Relaxed crystal structures

ThUHg6 (P-3m1), relaxed in PBE:
{"group": "P-3m1", "cell": {"a": 6.778, "c": 10.099}, "sites": [["U", "2d", "1/3", "2/3", 0.1275], ["Th", "2d", "1/3", "2/3", 0.6227], ["Hg", "6i", 0.834, 0.166, 0.1224], ["Hg", "6i", 0.8366, 0.1634, 0.6274]]}

ThUCd6 (P-6m2), relaxed in PBE:
{"group": "P-6m2", "cell": {"a": 6.774, "c": 5.03}, "sites": [["Th", "1a", 0, 0, 0], ["U", "1d", "1/3", "2/3", 0.5], ["Cd", "3j", 0.5047, 0.4953, 0], ["Cd", "3k", 0.824, 0.176, 0.5]]}

ThUHg6 (P4/mmm), relaxed in PBE:
{"group": "P4/mmm", "cell": {"a": 4.666, "c": 9.48}, "sites": [["U", "1a", 0, 0, 0], ["Th", "1b", 0, 0, 0.5], ["Hg", "1c", 0.5, 0.5, 0], ["Hg", "1d", 0.5, 0.5, 0.5], ["Hg", "4i", 0, 0.5, 0.2464]]}
